Relaxed structures from a DFT study of the etch step *AsH + HF(g) → F (on 1 Ga) + *AsH-H (HF splitting its H-F bond) on GaAs(110), with one OH on each top Ga and one H on each top As

They can include metastable forms and reference structures, such as a clean host or a free molecule. Learned potentials proposed many of the starting structures, and made any amorphous part.

A slab (As30FGa30H25O12), relaxed in r2SCAN+rVV10 with the first 42 atoms held:
98
Lattice="11.9803 0 0 0 11.2952 0 0 0 25" pbc="T T F"
H 0.693 4.458 6.005
H 4.683 4.457 6.003
H 8.671 4.458 6
H 0.688 10.106 6.002
H 4.677 10.106 6
H 8.676 10.107 6.001
O 3.862 4.509 6.504
O 7.853 4.507 6.505
O 11.853 4.505 6.507
O 3.858 10.156 6.505
O 7.857 10.155 6.505
O 11.848 10.156 6.504
H 2.028 2.266 6.864
H 6.022 2.264 6.863
H 10.014 2.266 6.864
H 2.027 7.912 6.863
H 6.022 7.912 6.863
H 10.016 7.911 6.863
Ga 0.007 5.607 7.942
Ga 4 5.609 7.94
Ga 7.993 5.608 7.941
Ga 0.006 11.257 7.94
Ga 3.999 11.257 7.94
Ga 7.994 11.256 7.94
As 2.003 1.36 8.065
As 5.997 1.359 8.065
As 9.991 1.36 8.066
As 2.004 7.007 8.065
As 5.997 7.007 8.065
As 9.991 7.006 8.065
Ga 1.995 2.848 10.015
Ga 5.989 2.847 10.014
Ga 9.982 2.848 10.015
As 0 4.254 9.992
As 3.993 4.253 9.988
As 7.986 4.253 9.988
Ga 1.995 8.495 10.015
Ga 5.989 8.495 10.014
Ga 9.983 8.493 10.014
As -0.001 9.901 9.988
As 3.993 9.901 9.988
As 7.987 9.9 9.988
Ga 3.99 0 11.996
Ga 7.988 0.002 11.99
As 1.995 1.412 11.994
As 5.989 1.414 11.985
As 9.986 1.414 11.997
Ga 11.979 5.637 12.005
Ga 3.984 5.661 11.984
Ga 8 5.657 11.986
As 1.989 7.068 11.995
As 5.992 7.063 11.993
As 9.992 7.07 11.997
Ga 11.979 11.29 11.996
Ga 5.992 2.909 13.911
Ga 2.01 2.825 13.986
Ga 9.99 2.815 13.998
As 0.005 4.226 14.007
As 3.979 4.272 13.984
As 8.012 4.259 13.983
Ga 1.985 8.494 13.981
Ga 5.98 8.492 13.972
Ga 9.988 8.483 13.991
As 3.989 9.9 14.006
As 7.985 9.891 13.995
As 11.976 9.905 14.008
As 2.015 1.338 15.949
As 5.98 1.461 15.852
As 1.993 7.001 15.924
As 5.997 7 15.913
As 9.99 6.993 15.939
Ga 7.924 0.031 15.975
As 9.995 1.32 15.965
Ga 0.002 5.588 16.048
Ga 3.996 5.611 16.046
Ga 7.994 5.596 16.038
Ga 4.052 11.286 16.034
Ga 0.028 11.213 16.095
H 2.041 2.256 17.141
H 6.033 2.337 17.072
H 1.944 7.914 17.12
H 5.993 7.904 17.116
H 9.972 2.242 17.154
H 9.99 7.884 17.154
O 7.822 4.464 17.445
O 3.869 4.506 17.477
O 11.871 4.466 17.467
O 0.254 10.106 17.491
O 4.498 10.261 17.475
O 7.712 10.267 17.472
H 6.799 10.22 17.789
H 4.699 4.435 17.959
H 0.689 4.466 18.004
H 8.578 4.492 18.041
H 11.403 9.916 17.956
H 3.752 10.012 18.029
H 8.845 9.812 18.205
F 9.708 9.503 18.597

A slab (As30FGa30H25O12), relaxed in r2SCAN+rVV10 with the first 42 atoms held:
98
Lattice="11.9803 0 0 0 11.2952 0 0 0 25" pbc="T T F"
H 0.693 4.458 6.005
H 4.683 4.457 6.003
H 8.671 4.458 6
H 0.688 10.106 6.002
H 4.677 10.106 6
H 8.676 10.107 6.001
O 3.862 4.509 6.504
O 7.853 4.507 6.505
O 11.853 4.505 6.507
O 3.858 10.156 6.505
O 7.857 10.155 6.505
O 11.848 10.156 6.504
H 2.028 2.266 6.864
H 6.022 2.264 6.863
H 10.014 2.266 6.864
H 2.027 7.912 6.863
H 6.022 7.912 6.863
H 10.016 7.911 6.863
Ga 0.007 5.607 7.942
Ga 4 5.609 7.94
Ga 7.993 5.608 7.941
Ga 0.006 11.257 7.94
Ga 3.999 11.257 7.94
Ga 7.994 11.256 7.94
As 2.003 1.36 8.065
As 5.997 1.359 8.065
As 9.991 1.36 8.066
As 2.004 7.007 8.065
As 5.997 7.007 8.065
As 9.991 7.006 8.065
Ga 1.995 2.848 10.015
Ga 5.989 2.847 10.014
Ga 9.982 2.848 10.015
As 0 4.254 9.992
As 3.993 4.253 9.988
As 7.986 4.253 9.988
Ga 1.995 8.495 10.015
Ga 5.989 8.495 10.014
Ga 9.983 8.493 10.014
As -0.001 9.901 9.988
As 3.993 9.901 9.988
As 7.987 9.9 9.988
Ga 3.991 0.001 11.995
Ga 7.989 0.001 11.991
As 1.994 1.412 11.994
As 5.989 1.415 11.986
As 9.984 1.414 11.998
Ga 11.979 5.64 12.003
Ga 3.983 5.662 11.983
Ga 7.999 5.656 11.987
As 1.989 7.07 11.995
As 5.991 7.062 11.992
As 9.99 7.069 11.998
Ga 11.977 11.291 11.995
Ga 5.99 2.906 13.916
Ga 2.007 2.827 13.984
Ga 9.984 2.815 14
As 0.002 4.226 14.002
As 3.977 4.272 13.983
As 8.008 4.26 13.987
Ga 1.99 8.499 13.978
Ga 5.983 8.491 13.973
Ga 9.994 8.482 13.993
As 3.991 9.903 14.006
As 7.986 9.889 13.992
As 11.976 9.906 14.005
As 2 1.339 15.945
As 5.969 1.454 15.858
As 1.977 7.007 15.92
As 5.979 6.999 15.916
As 9.975 6.988 15.942
Ga 7.914 0.023 15.975
As 9.981 1.317 15.968
Ga 3.977 5.612 16.042
Ga 7.971 5.595 16.045
Ga 11.969 5.585 16.038
Ga 4.037 11.287 16.038
Ga 0.017 11.213 16.091
H 1.981 2.253 17.14
H 5.984 2.332 17.078
H 1.932 7.916 17.12
H 5.962 7.902 17.119
H 9.925 2.238 17.157
H 9.985 7.881 17.156
O 0.143 4.436 17.436
O 4.112 4.506 17.472
O 8.045 4.451 17.45
O 0.241 10.098 17.483
O 7.709 10.228 17.453
O 4.457 10.258 17.482
H 6.808 10.215 17.803
H 3.281 4.431 17.953
H 7.255 4.495 17.998
H 11.394 9.919 17.958
H 3.702 10.029 18.033
H 11.424 4.546 18.088
H 8.845 9.809 18.208
F 9.707 9.522 18.616

A slab (As30FGa30H25O12), relaxed in r2SCAN+rVV10 with the first 42 atoms held:
98
Lattice="11.9803 0 0 0 11.2952 0 0 0 25" pbc="T T F"
H 0.693 4.458 6.005
H 4.683 4.457 6.003
H 8.671 4.458 6
H 0.688 10.106 6.002
H 4.677 10.106 6
H 8.676 10.107 6.001
O 3.862 4.509 6.504
O 7.853 4.507 6.505
O 11.853 4.505 6.507
O 3.858 10.156 6.505
O 7.857 10.155 6.505
O 11.848 10.156 6.504
H 2.028 2.266 6.864
H 6.022 2.264 6.863
H 10.014 2.266 6.864
H 2.027 7.912 6.863
H 6.022 7.912 6.863
H 10.016 7.911 6.863
Ga 0.007 5.607 7.942
Ga 4 5.609 7.94
Ga 7.993 5.608 7.941
Ga 0.006 11.257 7.94
Ga 3.999 11.257 7.94
Ga 7.994 11.256 7.94
As 2.003 1.36 8.065
As 5.997 1.359 8.065
As 9.991 1.36 8.066
As 2.004 7.007 8.065
As 5.997 7.007 8.065
As 9.991 7.006 8.065
Ga 1.995 2.848 10.015
Ga 5.989 2.847 10.014
Ga 9.982 2.848 10.015
As 0 4.254 9.992
As 3.993 4.253 9.988
As 7.986 4.253 9.988
Ga 1.995 8.495 10.015
Ga 5.989 8.495 10.014
Ga 9.983 8.493 10.014
As -0.001 9.901 9.988
As 3.993 9.901 9.988
As 7.987 9.9 9.988
Ga 3.996 0.007 11.989
Ga 11.974 0.005 11.988
As 1.997 1.41 11.991
As 5.997 1.415 11.984
As 9.978 1.415 12.001
Ga 11.974 5.635 12.005
Ga 3.982 5.663 11.981
Ga 7.998 5.656 11.991
As 1.985 7.068 11.99
As 5.99 7.064 11.993
As 9.989 7.068 11.995
Ga 7.991 11.284 12.005
Ga 5.994 2.921 13.902
Ga 2.002 2.822 13.98
Ga 9.969 2.815 14.005
As 11.978 4.214 14
As 3.972 4.268 13.976
As 8.007 4.276 14.002
Ga 1.996 8.516 13.956
Ga 5.98 8.484 13.981
Ga 9.997 8.459 14.003
As 3.999 9.913 13.999
As 7.992 9.876 14.019
As 11.972 9.899 13.987
As 5.984 1.474 15.837
As 1.992 1.336 15.948
As 2.001 7.029 15.884
As 5.989 6.996 15.924
As 10.03 6.962 15.946
Ga 4.049 0.02 16.016
As 9.958 1.314 15.98
Ga 0.05 5.571 16.039
Ga 3.983 5.619 16.024
Ga 11.972 11.213 16.042
Ga 7.895 11.286 16.026
Ga 8 5.614 16.069
H 2.009 2.263 17.133
H 6.027 2.35 17.059
H 1.955 7.921 17.096
H 5.949 7.895 17.125
H 10.072 7.867 17.142
H 9.96 2.246 17.162
O 7.88 4.395 17.407
O 0.083 9.974 17.367
O 0.142 4.453 17.459
O 3.733 4.537 17.463
O 4.533 10.328 17.477
O 7.519 10.283 17.526
H 6.56 10.314 17.697
H 1.01 4.499 17.877
H 4.537 4.404 17.976
H 3.81 9.935 17.974
H 7.945 8.976 18.074
H 8.194 4.752 18.244
H 11.709 10.277 18.208
F 8.151 8.086 18.438

A slab (As30FGa30H25O12), relaxed in r2SCAN+rVV10 with the first 42 atoms held:
98
Lattice="11.9803 0 0 0 11.2952 0 0 0 25" pbc="T T F"
H 0.693 4.458 6.005
H 4.683 4.457 6.003
H 8.671 4.458 6
H 0.688 10.106 6.002
H 4.677 10.106 6
H 8.676 10.107 6.001
O 3.862 4.509 6.504
O 7.853 4.507 6.505
O 11.853 4.505 6.507
O 3.858 10.156 6.505
O 7.857 10.155 6.505
O 11.848 10.156 6.504
H 2.028 2.266 6.864
H 6.022 2.264 6.863
H 10.014 2.266 6.864
H 2.027 7.912 6.863
H 6.022 7.912 6.863
H 10.016 7.911 6.863
Ga 0.007 5.607 7.942
Ga 4 5.609 7.94
Ga 7.993 5.608 7.941
Ga 0.006 11.257 7.94
Ga 3.999 11.257 7.94
Ga 7.994 11.256 7.94
As 2.003 1.36 8.065
As 5.997 1.359 8.065
As 9.991 1.36 8.066
As 2.004 7.007 8.065
As 5.997 7.007 8.065
As 9.991 7.006 8.065
Ga 1.995 2.848 10.015
Ga 5.989 2.847 10.014
Ga 9.982 2.848 10.015
As 0 4.254 9.992
As 3.993 4.253 9.988
As 7.986 4.253 9.988
Ga 1.995 8.495 10.015
Ga 5.989 8.495 10.014
Ga 9.983 8.493 10.014
As -0.001 9.901 9.988
As 3.993 9.901 9.988
As 7.987 9.9 9.988
Ga 4 0.023 11.979
Ga 7.986 0.001 11.992
Ga 11.971 0.023 11.981
As 1.995 1.427 11.994
As 5.998 1.428 11.997
As 9.974 1.428 11.993
Ga 3.997 5.632 12.018
Ga 7.984 5.632 12.003
Ga 11.978 5.64 12.016
As 1.998 7.039 11.961
As 5.987 7.046 11.983
As 9.983 7.048 11.987
Ga 1.99 8.556 13.843
Ga 5.957 8.494 13.936
Ga 10.007 8.495 13.943
Ga 2.002 2.833 13.992
Ga 5.995 2.83 14.003
Ga 9.979 2.852 13.981
As 0.008 4.247 14.049
As 7.982 4.266 14.026
As 3.99 9.92 13.968
As 7.983 9.855 13.963
As 11.973 9.925 13.978
As 3.993 4.242 14.053
F 1.979 7.444 15.27
As 2 1.321 15.928
As 6.014 1.295 15.924
As 9.95 1.316 15.884
As 5.935 7.065 15.916
As 10.036 7.056 15.92
Ga 7.981 5.713 16.031
Ga 4.012 11.224 16.046
Ga 7.99 11.177 16.01
Ga 11.957 11.243 16.05
Ga 11.779 5.371 16.236
Ga 4.241 5.331 16.258
H 2.021 2.215 17.145
H 5.998 2.171 17.142
H 9.906 2.201 17.097
H 5.948 7.975 17.112
H 9.981 7.96 17.121
As 2.012 5.777 17.259
O 10.88 4.295 17.431
O 8.201 10.074 17.439
O 4.921 4.178 17.476
O 7.824 4.667 17.507
O 4.135 10.141 17.492
O 0.062 10.183 17.515
H 5.866 4.323 17.649
H 8.704 4.39 17.799
H 3.27 9.905 17.844
H 1.98 7.141 17.872
H 11.178 10.085 17.929
H 7.424 10.046 18.006
H 11.46 3.853 18.058
H 2.006 4.969 18.539

A slab (As30FGa30H25O12), relaxed in r2SCAN+rVV10 with the first 42 atoms held:
98
Lattice="11.9803 0 0 0 11.2952 0 0 0 25" pbc="T T F"
H 0.693 4.458 6.005
H 4.683 4.457 6.003
H 8.671 4.458 6
H 0.688 10.106 6.002
H 4.677 10.106 6
H 8.676 10.107 6.001
O 3.862 4.509 6.504
O 7.853 4.507 6.505
O 11.853 4.505 6.507
O 3.858 10.156 6.505
O 7.857 10.155 6.505
O 11.848 10.156 6.504
H 2.028 2.266 6.864
H 6.022 2.264 6.863
H 10.014 2.266 6.864
H 2.027 7.912 6.863
H 6.022 7.912 6.863
H 10.016 7.911 6.863
Ga 0.007 5.607 7.942
Ga 4 5.609 7.94
Ga 7.993 5.608 7.941
Ga 0.006 11.257 7.94
Ga 3.999 11.257 7.94
Ga 7.994 11.256 7.94
As 2.003 1.36 8.065
As 5.997 1.359 8.065
As 9.991 1.36 8.066
As 2.004 7.007 8.065
As 5.997 7.007 8.065
As 9.991 7.006 8.065
Ga 1.995 2.848 10.015
Ga 5.989 2.847 10.014
Ga 9.982 2.848 10.015
As 0 4.254 9.992
As 3.993 4.253 9.988
As 7.986 4.253 9.988
Ga 1.995 8.495 10.015
Ga 5.989 8.495 10.014
Ga 9.983 8.493 10.014
As -0.001 9.901 9.988
As 3.993 9.901 9.988
As 7.987 9.9 9.988
Ga 3.998 0.024 11.98
Ga 7.985 0.005 11.99
Ga 11.973 0.027 11.976
As 1.997 1.43 11.994
As 5.996 1.431 11.999
As 9.974 1.43 12
Ga 3.995 5.634 12.014
Ga 7.986 5.631 12.008
Ga 11.977 5.634 12.017
As 1.996 7.035 11.956
As 5.988 7.045 11.984
As 9.985 7.046 11.985
Ga 1.992 8.547 13.84
Ga 5.961 8.502 13.931
Ga 10.014 8.504 13.931
Ga 1.996 2.836 13.993
Ga 5.977 2.834 14.007
Ga 9.992 2.831 14.007
As 7.987 4.247 14.033
As 0.002 9.925 13.964
As 3.987 9.917 13.967
As 7.986 9.858 13.959
As 0.006 4.249 14.05
As 3.986 4.253 14.051
F 1.972 7.431 15.263
As 1.999 1.327 15.927
As 6.012 1.286 15.913
As 9.965 1.288 15.919
As 5.927 7.073 15.911
As 10.059 7.073 15.91
Ga 7.991 5.741 15.977
Ga 4.001 11.221 16.042
Ga 7.99 11.166 16.014
Ga 11.975 11.225 16.044
Ga 4.212 5.342 16.26
Ga 11.772 5.343 16.255
H 6.007 2.139 17.147
H 2.003 2.211 17.148
H 6.016 7.987 17.103
H 10.02 7.99 17.101
H 9.976 2.144 17.151
As 2.002 5.757 17.276
O 7.99 4.598 17.43
O 7.878 10.038 17.435
O 4.952 4.203 17.464
O 11.034 4.206 17.463
H 5.919 4.278 17.49
H 10.067 4.283 17.494
O 3.868 10.112 17.469
O 11.85 10.138 17.487
H 0.737 9.91 17.84
H 2.016 7.133 17.86
H 4.673 10.107 17.997
H 8.655 10.095 18.002
H 7.988 5.07 18.27
H 2.006 4.962 18.558

A slab (As30FGa30H25O12), relaxed in r2SCAN+rVV10 with the first 42 atoms held:
98
Lattice="11.9803 0 0 0 11.2952 0 0 0 25" pbc="T T F"
H 0.693 4.458 6.005
H 4.683 4.457 6.003
H 8.671 4.458 6
H 0.688 10.106 6.002
H 4.677 10.106 6
H 8.676 10.107 6.001
O 3.862 4.509 6.504
O 7.853 4.507 6.505
O 11.853 4.505 6.507
O 3.858 10.156 6.505
O 7.857 10.155 6.505
O 11.848 10.156 6.504
H 2.028 2.266 6.864
H 6.022 2.264 6.863
H 10.014 2.266 6.864
H 2.027 7.912 6.863
H 6.022 7.912 6.863
H 10.016 7.911 6.863
Ga 0.007 5.607 7.942
Ga 4 5.609 7.94
Ga 7.993 5.608 7.941
Ga 0.006 11.257 7.94
Ga 3.999 11.257 7.94
Ga 7.994 11.256 7.94
As 2.003 1.36 8.065
As 5.997 1.359 8.065
As 9.991 1.36 8.066
As 2.004 7.007 8.065
As 5.997 7.007 8.065
As 9.991 7.006 8.065
Ga 1.995 2.848 10.015
Ga 5.989 2.847 10.014
Ga 9.982 2.848 10.015
As 0 4.254 9.992
As 3.993 4.253 9.988
As 7.986 4.253 9.988
Ga 1.995 8.495 10.015
Ga 5.989 8.495 10.014
Ga 9.983 8.493 10.014
As -0.001 9.901 9.988
As 3.993 9.901 9.988
As 7.987 9.9 9.988
Ga 4 0.02 11.983
Ga 7.984 0.002 11.99
Ga 11.972 0.026 11.979
As 1.998 1.428 11.993
As 5.997 1.428 11.999
As 9.974 1.428 11.995
Ga 3.998 5.635 12.015
Ga 7.987 5.629 12.005
Ga 11.975 5.638 12.017
As 1.996 7.037 11.959
As 5.99 7.045 11.983
As 9.984 7.048 11.986
Ga 1.987 8.553 13.841
Ga 5.963 8.49 13.937
Ga 10.013 8.494 13.943
Ga 2.003 2.844 13.983
Ga 5.988 2.834 14.003
Ga 9.975 2.838 13.993
As 0.003 4.243 14.048
As 7.985 4.262 14.031
As 3.991 9.911 13.974
As 7.985 9.852 13.958
As 11.976 9.929 13.974
As 3.994 4.254 14.053
F 1.935 7.434 15.263
As 2.002 1.335 15.914
As 6.011 1.293 15.915
As 9.95 1.295 15.905
As 5.951 7.066 15.92
As 10.052 7.059 15.922
Ga 7.995 5.713 16.034
Ga 4.001 11.225 16.043
Ga 7.982 11.163 16.008
Ga 11.97 11.244 16.048
Ga 11.792 5.371 16.233
Ga 4.251 5.335 16.263
H 2.032 2.221 17.136
H 6.008 2.165 17.137
H 9.914 2.187 17.114
H 6.023 7.976 17.115
H 10.044 7.972 17.116
As 2.024 5.784 17.259
O 10.898 4.282 17.424
O 7.877 10.027 17.422
O 4.931 4.179 17.478
O 7.842 4.665 17.509
O 3.819 10.133 17.479
O 11.863 10.201 17.525
H 5.878 4.32 17.648
H 8.724 4.388 17.796
H 0.757 9.943 17.837
H 2.017 7.155 17.859
H 4.624 10.083 18.003
H 8.639 10.094 18.007
H 11.478 3.864 18.067
H 2.024 4.988 18.547
